Li4BaTeSI2 (P4/mmm)

Li4BaTeSI2 was built from Li4BaSe2I2 (P4/mmm; itself a randomly generated crystal) by replacing Se by S, then making a 2 + 2 superlattice of S and Te (001) planes (on the ordered crystal's own axes).

Method
VASP relaxed the cell in PBE, with PBE PAW potentials (Li_sv, S, Te, I, Ba_sv), a 520 eV cutoff, Gaussian smearing of 0.02 eV. A copy was also relaxed with the machine-learned potential SevenNet-0.

Computing times, on virtual CPUs of a shared server
Method | k-points | One run
PBE (VASP) | 5×5×1 | 5.4 min on 2 CPUs
SevenNet-0 | n/a | under 1 s on 1 CPU
One run is the wall time to compute the 18-atom cell from scratch, at fixed geometry with those k-points, plus any analysis of its bands, orbitals and charges, which differs between methods.

Spin-orbit coupling is left out of the properties listed below, though the crystal holds I and Te. The formation energy's elemental references include the I2 molecule and the S8 molecule.

Structure
The crystal is tetragonal (P4/mmm). Its primitive cell in extended XYZ format, in Å:
18
Lattice="4.8678 0 0 0 4.8678 0 0 0 23.8951" pbc="T T T"
Li 2.434 0 1.462
Li 2.434 0 14.258
Li 0 2.434 1.462
Li 0 2.434 14.258
Li 2.434 0 10.486
Li 2.434 0 21.584
Li 0 2.434 10.486
Li 0 2.434 21.584
Te 2.434 2.434 2.563
Te 2.434 2.434 9.384
S 2.434 2.434 14.86
S 2.434 2.434 20.983
I 0 0 5.974
I 0 0 17.921
I 0 0 23.444
I 0 0 12.398
Ba 2.434 2.434 5.974
Ba 2.434 2.434 17.921

Properties
Property | Method and value
Band gap (eV) | PBE gives 1.21
Formation energy (eV/atom) | PBE gives −1.301, SevenNet-0 gives −1.333
Volume per atom (Å³) | PBE gives 31.46, SevenNet-0 gives 31.05
Bulk modulus (GPa) | SevenNet-0 gives 16

In PBE the gap is direct in this ordered cell; the conduction edge is mainly Ba d.

Stability
At 0 K, SevenNet-0 finds a vibration that is very soft or unstable.